Relaxed structures: Bi2Si2O7

In Bi2Si2O7, a fraction x of the Bi atoms was replaced by Sb. Every composition used one cell of 11 atoms with 2 of these sites, and the atoms and the lattice relaxed.

Bi2Si2O7 (C2/m), relaxed in BEEF-vdW (VASP):
{"group": "C2/m", "cell": {"a": 7.16, "b": 9.476, "c": 4.777, "beta": 100.53}, "sites": [["Bi", "4g", 0, 0.3085, 0], ["O", "2c", 0, 0, 0.5], ["O", "4i", 0.1303, 0.5, 0.2747], ["O", "8j", 0.2432, 0.144, 0.2434], ["Si", "4i", 0.2151, 0, 0.422]]}

Bi2Si2O7 (C2/m), relaxed in LDA (GPAW):
{"group": "C2/m", "cell": {"a": 7.057, "b": 9.061, "c": 4.704, "beta": 99.65}, "sites": [["Bi", "4g", 0, 0.3021, 0], ["O", "2c", 0, 0, 0.5], ["O", "4i", 0.128, 0.5, 0.2596], ["O", "8j", 0.2463, 0.3505, 0.747], ["Si", "4i", 0.2217, 0, 0.4319]]}

Bi2Si2O7 (C2/m), relaxed in TPSS (VASP):
{"group": "C2/m", "cell": {"a": 7.099, "b": 9.377, "c": 4.758, "beta": 100.33}, "sites": [["Bi", "4g", 0, 0.3075, 0], ["O", "2c", 0, 0, 0.5], ["O", "4i", 0.128, 0.5, 0.2719], ["O", "8j", 0.2455, 0.1454, 0.244], ["Si", "4i", 0.2173, 0, 0.4233]]}

Bi2Si2O7 (C2/m), relaxed in vdW-DF-C09 (SIESTA):
{"group": "C2/m", "cell": {"a": 7.188, "b": 9.117, "c": 4.735, "beta": 99.03}, "sites": [["Bi", "4g", 0, 0.2973, 0], ["O", "2c", 0, 0, 0.5], ["O", "4i", 0.1298, 0.5, 0.2578], ["O", "8j", 0.2467, 0.3481, 0.7418], ["Si", "4i", 0.2223, 0, 0.4349]]}

BiSbSi2O7 (C2), unstable to distortion according to a learned potential, relaxed in PBEsol (VASP):
{"group": "C2", "cell": {"a": 7.009, "b": 9.197, "c": 4.676, "beta": 99.71}, "sites": [["Bi", "2a", 0, 0.6982, 0], ["O", "2b", 0, 0.9931, 0.5], ["O", "4c", 0.1261, 0.4873, 0.2557], ["O", "4c", 0.2349, 0.6532, 0.7162], ["O", "4c", 0.249, 0.3583, 0.773], ["Sb", "2a", 0, 0.3127, 0], ["Si", "4c", 0.2224, 0.9992, 0.4309]]}

BiSbSi2O7 (C2), unstable to distortion according to a learned potential, relaxed in BEEF-vdW (VASP):
{"group": "C2", "cell": {"a": 7.071, "b": 9.527, "c": 4.699, "beta": 100.21}, "sites": [["Bi", "2a", 0, 0.6957, 0], ["O", "2b", 0, 0.9947, 0.5], ["O", "4c", 0.1279, 0.4879, 0.2601], ["O", "4c", 0.2379, 0.6468, 0.7224], ["O", "4c", 0.2459, 0.8608, 0.227], ["Sb", "2a", 0, 0.3209, 0], ["Si", "4c", 0.219, 0.9989, 0.4261]]}

BiSbSi2O7 (C2), unstable to distortion according to a learned potential, relaxed in LDA (GPAW):
{"group": "C2", "cell": {"a": 6.983, "b": 8.951, "c": 4.654, "beta": 99.26}, "sites": [["Bi", "2a", 0, 0.7015, 0], ["O", "2b", 0, 0.9924, 0.5], ["O", "4c", 0.126, 0.4866, 0.2492], ["O", "4c", 0.2299, 0.657, 0.7098], ["O", "4c", 0.2437, 0.356, 0.7693], ["Sb", "2a", 0, 0.3084, 0], ["Si", "4c", 0.2251, 0.9992, 0.4362]]}

BiSbSi2O7 (C2), unstable to distortion according to a learned potential, relaxed in TPSS (VASP):
{"group": "C2", "cell": {"a": 7.018, "b": 9.37, "c": 4.684, "beta": 99.89}, "sites": [["Bi", "2a", 0, 0.6965, 0], ["O", "2b", 0, 0.9937, 0.5], ["O", "4c", 0.1261, 0.4871, 0.2572], ["O", "4c", 0.2344, 0.6501, 0.7169], ["O", "4c", 0.2486, 0.8601, 0.225], ["Sb", "2a", 0, 0.3172, 0], ["Si", "4c", 0.2215, 0.999, 0.4286]]}

BiSbSi2O7 (C2), unstable to distortion according to a learned potential, relaxed in vdW-DF-C09 (SIESTA) (doubtful: it relaxed to a cell whose proportions differ from the given one's by over 8%):
{"group": "C2", "cell": {"a": 7.116, "b": 8.866, "c": 4.723, "beta": 98.46}, "sites": [["Bi", "2a", 0, 0.7064, 0], ["O", "2b", 0, 0.9899, 0.5], ["O", "4c", 0.1286, 0.4891, 0.2472], ["O", "4c", 0.2337, 0.662, 0.7067], ["O", "4c", 0.2404, 0.3524, 0.7605], ["Sb", "2a", 0, 0.2976, 0], ["Si", "4c", 0.2264, 0.9996, 0.4411]]}

Sb2Si2O7 (C2/m), unstable to distortion according to a learned potential, relaxed in PBEsol (VASP) (doubtful: it relaxed to a cell whose proportions differ from the given one's by over 8%):
{"group": "C2/m", "cell": {"a": 6.977, "b": 8.918, "c": 4.669, "beta": 98.69}, "sites": [["O", "2c", 0, 0, 0.5], ["O", "4i", 0.13, 0.5, 0.2399], ["O", "8j", 0.2297, 0.3486, 0.7354], ["Sb", "4g", 0, 0.3071, 0], ["Si", "4i", 0.2261, 0, 0.4384]]}

Sb2Si2O7 (C2/m), unstable to distortion according to a learned potential, relaxed in r2SCAN (VASP):
{"group": "C2/m", "cell": {"a": 6.962, "b": 9.023, "c": 4.643, "beta": 98.2}, "sites": [["O", "2c", 0, 0, 0.5], ["O", "4i", 0.1338, 0.5, 0.232], ["O", "8j", 0.2227, 0.3518, 0.727], ["Sb", "4g", 0, 0.3115, 0], ["Si", "4i", 0.2266, 0, 0.4423]]}

Sb2Si2O7 (C2/m), unstable to distortion according to a learned potential, relaxed in BEEF-vdW (VASP):
{"group": "C2/m", "cell": {"a": 7.019, "b": 9.463, "c": 4.658, "beta": 99.23}, "sites": [["O", "2c", 0, 0, 0.5], ["O", "4i", 0.13, 0.5, 0.2459], ["O", "8j", 0.2346, 0.3561, 0.7404], ["Sb", "4g", 0, 0.3179, 0], ["Si", "4i", 0.222, 0, 0.4302]]}

Sb2Si2O7 (C2/m), unstable to distortion according to a learned potential, relaxed in TPSS (VASP):
{"group": "C2/m", "cell": {"a": 6.982, "b": 9.276, "c": 4.646, "beta": 98.85}, "sites": [["O", "2c", 0, 0, 0.5], ["O", "4i", 0.1298, 0.5, 0.2407], ["O", "8j", 0.2303, 0.3537, 0.7369], ["Sb", "4g", 0, 0.3148, 0], ["Si", "4i", 0.2246, 0, 0.4343]]}
